Relaxed surfaces of Hf2SbGa (P21)

Miller indices refer to the conventional cell with roughly a = 5.4 Å, b = 5.4 Å, c = 5.4 Å, beta = 90.3°. A slab's termination, or an adsorbate's site, needn't be the most stable one. Unless it was free, the lattice is the bulk crystal's, which may come from another functional.

A (100) slab (6 Ga, 12 Hf and 6 Sb atoms), relaxed in r2SCAN+rVV10:
24
Lattice="5.4928 0 0 0 5.4846 0 0 0 29.7156" pbc="T T F"
Sb 2.922 3.522 7.327
Hf 0.236 3.472 8.257
Hf 2.272 0.786 8.55
Ga 5.091 0.787 8.62
Hf 3.447 3.882 10.268
Ga 0.658 4.919 10.545
Hf 0.501 2.244 11.227
Sb 3.227 1.179 11.291
Sb 2.126 3.916 12.988
Hf 4.847 5.023 13.08
Ga 4.72 2.209 13.884
Hf 1.878 1.16 14.025
Hf 3.076 3.902 15.69
Ga 0.234 4.951 15.832
Hf 0.107 2.281 16.636
Sb 2.828 1.174 16.728
Sb 1.727 3.921 18.425
Hf 4.453 4.986 18.488
Ga 4.296 2.176 19.171
Hf 1.508 1.14 19.447
Ga 5.356 3.53 21.096
Hf 2.682 3.528 21.166
Hf 4.718 0.729 21.459
Sb 2.032 0.78 22.388
